Relaxed surfaces of HfZrO (Pmn21)

Miller indices refer to the conventional cell with roughly a = 3.2 Å, b = 5.2 Å, c = 5.6 Å. A slab's termination, or an adsorbate's site, needn't be the most stable one. Unless it was free, the lattice is the bulk crystal's, which may come from another functional.

A (010) slab with Hf4O2 beyond the crystal's formula (Hf12O10Zr8), relaxed in r2SCAN:
30
Lattice="6.3713 0 0 3.1856 5.7202 0 0 0 27.7288" pbc="T T F"
O 0.052 0.067 7.786
O 3.129 0.066 7.788
Hf 7.963 4.824 8.607
Hf 4.777 4.705 8.657
Hf 3.206 1.833 8.793
Hf 6.346 1.833 8.79
O 4.779 2.864 10.009
Zr 1.593 0.862 11.244
Zr 4.779 0.949 11.255
Zr 3.202 3.791 11.308
Zr 6.353 3.797 11.307
O 3.215 0.033 12.632
O 6.342 0.032 12.628
Hf 3.182 1.897 13.871
Hf 6.374 1.898 13.851
Hf 4.775 4.757 13.858
Hf 7.967 4.758 13.878
O 4.808 2.893 15.096
O 7.935 2.892 15.101
Zr 1.609 0.931 16.421
Zr 4.76 0.936 16.422
Zr 3.186 3.722 16.485
Zr 6.372 3.809 16.473
O 3.186 0.004 17.719
Hf 4.799 4.693 18.936
Hf 7.939 4.693 18.939
Hf 3.184 1.845 19.071
Hf 6.37 1.963 19.122
O 1.644 2.927 19.943
O 4.722 2.926 19.941

A (010) slab with Zr4O2 beyond the crystal's formula (Hf8O10Zr12), relaxed in r2SCAN:
30
Lattice="6.3713 0 0 3.1856 5.7202 0 0 0 27.9011" pbc="T T F"
O 1.649 2.77 7.856
O 4.728 2.768 7.854
Zr 6.373 3.718 8.732
Zr 3.187 3.845 8.764
Zr 1.573 1.006 8.879
Zr 4.805 1.007 8.875
O 3.185 5.706 10.162
Hf 6.371 1.894 11.349
Hf 3.185 1.976 11.339
Hf 4.767 4.775 11.382
Hf 7.977 4.768 11.382
O 4.813 2.833 12.63
O 7.93 2.834 12.634
Zr 1.597 0.933 13.949
Zr 4.776 0.935 13.921
Zr 3.19 3.793 13.952
Zr 6.368 3.795 13.98
O 6.406 5.693 15.271
O 9.523 5.694 15.268
Hf 3.174 1.915 16.519
Hf 6.385 1.908 16.519
Hf 4.778 4.836 16.562
Hf 7.964 4.754 16.552
O 1.592 2.846 17.739
Zr 3.166 3.867 19.022
Zr 6.398 3.867 19.027
Zr 1.594 0.985 19.137
Zr 4.78 0.858 19.169
O 3.242 5.63 20.045
O 6.321 5.629 20.047
